Relaxed structures: Li2TlI3

In Li2TlI3 at 4 GPa, every Tl atom was replaced by K, In or Cs. Each began in the structure of Li2TlI3, and the atoms and the lattice relaxed at 4 GPa within its symmetry.

Li2TlI3 (P-4m2), at 4 GPa, relaxed in AM05 (VASP):
{"group": "P-4m2", "cell": {"a": 4.087, "c": 10.397}, "sites": [["I", "1d", 0, 0, 0.5], ["I", "2f", 0.5, 0.5, 0.1856], ["Li", "2g", 0, 0.5, 0.345], ["Tl", "1a", 0, 0, 0]]}

Li2TlI3 (P-4m2), at 4 GPa, relaxed in BEEF-vdW (VASP):
{"group": "P-4m2", "cell": {"a": 4.185, "c": 10.364}, "sites": [["I", "1d", 0, 0, 0.5], ["I", "2f", 0.5, 0.5, 0.1921], ["Li", "2g", 0, 0.5, 0.3474], ["Tl", "1a", 0, 0, 0]]}

Li2TlI3 (P-4m2), at 4 GPa, relaxed in r2SCAN+D4 (our DFT code):
{"group": "P-4m2", "cell": {"a": 4.113, "c": 10.345}, "sites": [["I", "1d", 0, 0, 0.5], ["I", "2f", 0.5, 0.5, 0.1894], ["Li", "2g", 0, 0.5, 0.3469], ["Tl", "1a", 0, 0, 0]]}

Li2TlI3 (P-4m2), at 4 GPa, relaxed in HSE06 (our DFT code):
{"group": "P-4m2", "cell": {"a": 4.13, "c": 10.352}, "sites": [["I", "1d", 0, 0, 0.5], ["I", "2f", 0.5, 0.5, 0.1897], ["Li", "2g", 0, 0.5, 0.3471], ["Tl", "1a", 0, 0, 0]]}

Li2TlI3 (P-4m2), at 4 GPa, relaxed in PBEsol+D3(BJ) (SIESTA):
{"group": "P-4m2", "cell": {"a": 4.014, "c": 10.268}, "sites": [["I", "1d", 0, 0, 0.5], ["I", "2f", 0.5, 0.5, 0.1855], ["Li", "2g", 0, 0.5, 0.346], ["Tl", "1a", 0, 0, 0]]}

Li2KI3 (P-4m2), at 4 GPa, relaxed in r2SCAN (our DFT code):
{"group": "P-4m2", "cell": {"a": 4.133, "c": 10.34}, "sites": [["I", "1d", 0, 0, 0.5], ["I", "2f", 0.5, 0.5, 0.1883], ["K", "1a", 0, 0, 0], ["Li", "2g", 0, 0.5, 0.3463]]}

Li2KI3 (P-4m2), at 4 GPa, relaxed in PBEsol (our DFT code):
{"group": "P-4m2", "cell": {"a": 4.073, "c": 10.24}, "sites": [["I", "1d", 0, 0, 0.5], ["I", "2f", 0.5, 0.5, 0.1868], ["K", "1a", 0, 0, 0], ["Li", "2g", 0, 0.5, 0.3455]]}

Li2KI3 (P-4m2), at 4 GPa, relaxed in BEEF-vdW (VASP):
{"group": "P-4m2", "cell": {"a": 4.178, "c": 10.345}, "sites": [["I", "1d", 0, 0, 0.5], ["I", "2f", 0.5, 0.5, 0.1906], ["K", "1a", 0, 0, 0], ["Li", "2g", 0, 0.5, 0.3469]]}

Li2KI3 (P-4m2), at 4 GPa, relaxed in HSE06 (our DFT code):
{"group": "P-4m2", "cell": {"a": 4.133, "c": 10.309}, "sites": [["I", "1d", 0, 0, 0.5], ["I", "2f", 0.5, 0.5, 0.1889], ["K", "1a", 0, 0, 0], ["Li", "2g", 0, 0.5, 0.3467]]}

Li2KI3 (P-4m2), at 4 GPa, relaxed in PBEsol+D3(BJ) (SIESTA):
{"group": "P-4m2", "cell": {"a": 4.022, "c": 10.202}, "sites": [["I", "1d", 0, 0, 0.5], ["I", "2f", 0.5, 0.5, 0.1845], ["K", "1a", 0, 0, 0], ["Li", "2g", 0, 0.5, 0.3453]]}

Li2InI3 (P-4m2), at 4 GPa, relaxed in r2SCAN (our DFT code):
{"group": "P-4m2", "cell": {"a": 4.112, "c": 10.41}, "sites": [["I", "1d", 0, 0, 0.5], ["I", "2f", 0.5, 0.5, 0.1879], ["In", "1a", 0, 0, 0], ["Li", "2g", 0, 0.5, 0.3462]]}

Li2InI3 (P-4m2), at 4 GPa, relaxed in PBEsol (our DFT code):
{"group": "P-4m2", "cell": {"a": 4.027, "c": 10.352}, "sites": [["I", "1d", 0, 0, 0.5], ["I", "2f", 0.5, 0.5, 0.1845], ["In", "1a", 0, 0, 0], ["Li", "2g", 0, 0.5, 0.3446]]}

Li2InI3 (P-4m2), at 4 GPa, relaxed in BEEF-vdW (VASP):
{"group": "P-4m2", "cell": {"a": 4.167, "c": 10.383}, "sites": [["I", "1d", 0, 0, 0.5], ["I", "2f", 0.5, 0.5, 0.1909], ["In", "1a", 0, 0, 0], ["Li", "2g", 0, 0.5, 0.3471]]}

Li2InI3 (P-4m2), at 4 GPa, relaxed in HSE06 (our DFT code):
{"group": "P-4m2", "cell": {"a": 4.106, "c": 10.392}, "sites": [["I", "1d", 0, 0, 0.5], ["I", "2f", 0.5, 0.5, 0.1881], ["In", "1a", 0, 0, 0], ["Li", "2g", 0, 0.5, 0.3464]]}

Li2InI3 (P-4m2), at 4 GPa, relaxed in PBEsol+D3(BJ) (SIESTA):
{"group": "P-4m2", "cell": {"a": 3.99, "c": 10.319}, "sites": [["I", "1d", 0, 0, 0.5], ["I", "2f", 0.5, 0.5, 0.1838], ["In", "1a", 0, 0, 0], ["Li", "2g", 0, 0.5, 0.3452]]}

Li2CsI3 (P-4m2), at 4 GPa, relaxed in r2SCAN (our DFT code):
{"group": "P-4m2", "cell": {"a": 4.321, "c": 10.228}, "sites": [["Cs", "1a", 0, 0, 0], ["I", "1d", 0, 0, 0.5], ["I", "2f", 0.5, 0.5, 0.2067], ["Li", "2g", 0, 0.5, 0.3559]]}

Li2CsI3 (P-4m2), at 4 GPa, relaxed in PBEsol (our DFT code):
{"group": "P-4m2", "cell": {"a": 4.254, "c": 10.082}, "sites": [["Cs", "1a", 0, 0, 0], ["I", "1d", 0, 0, 0.5], ["I", "2f", 0.5, 0.5, 0.2042], ["Li", "2g", 0, 0.5, 0.3545]]}

Li2CsI3 (P-4m2), at 4 GPa, relaxed in AM05 (VASP):
{"group": "P-4m2", "cell": {"a": 4.301, "c": 10.181}, "sites": [["Cs", "1a", 0, 0, 0], ["I", "1d", 0, 0, 0.5], ["I", "2f", 0.5, 0.5, 0.2044], ["Li", "2g", 0, 0.5, 0.3548]]}

Li2CsI3 (P-4m2), at 4 GPa, relaxed in BEEF-vdW (VASP):
{"group": "P-4m2", "cell": {"a": 4.366, "c": 10.223}, "sites": [["Cs", "1a", 0, 0, 0], ["I", "1d", 0, 0, 0.5], ["I", "2f", 0.5, 0.5, 0.2084], ["Li", "2g", 0, 0.5, 0.3559]]}

Li2CsI3 (P-4m2), at 4 GPa, relaxed in r2SCAN+D4 (our DFT code):
{"group": "P-4m2", "cell": {"a": 4.304, "c": 10.197}, "sites": [["Cs", "1a", 0, 0, 0], ["I", "1d", 0, 0, 0.5], ["I", "2f", 0.5, 0.5, 0.2068], ["Li", "2g", 0, 0.5, 0.3559]]}

Li2CsI3 (P-4m2), at 4 GPa, relaxed in HSE06 (our DFT code):
{"group": "P-4m2", "cell": {"a": 4.318, "c": 10.188}, "sites": [["Cs", "1a", 0, 0, 0], ["I", "1d", 0, 0, 0.5], ["I", "2f", 0.5, 0.5, 0.2067], ["Li", "2g", 0, 0.5, 0.356]]}

Li2CsI3 (P-4m2), at 4 GPa, relaxed in PBEsol+D3(BJ) (SIESTA):
{"group": "P-4m2", "cell": {"a": 4.226, "c": 9.932}, "sites": [["Cs", "1a", 0, 0, 0], ["I", "1d", 0, 0, 0.5], ["I", "2f", 0.5, 0.5, 0.2025], ["Li", "2g", 0, 0.5, 0.3551]]}
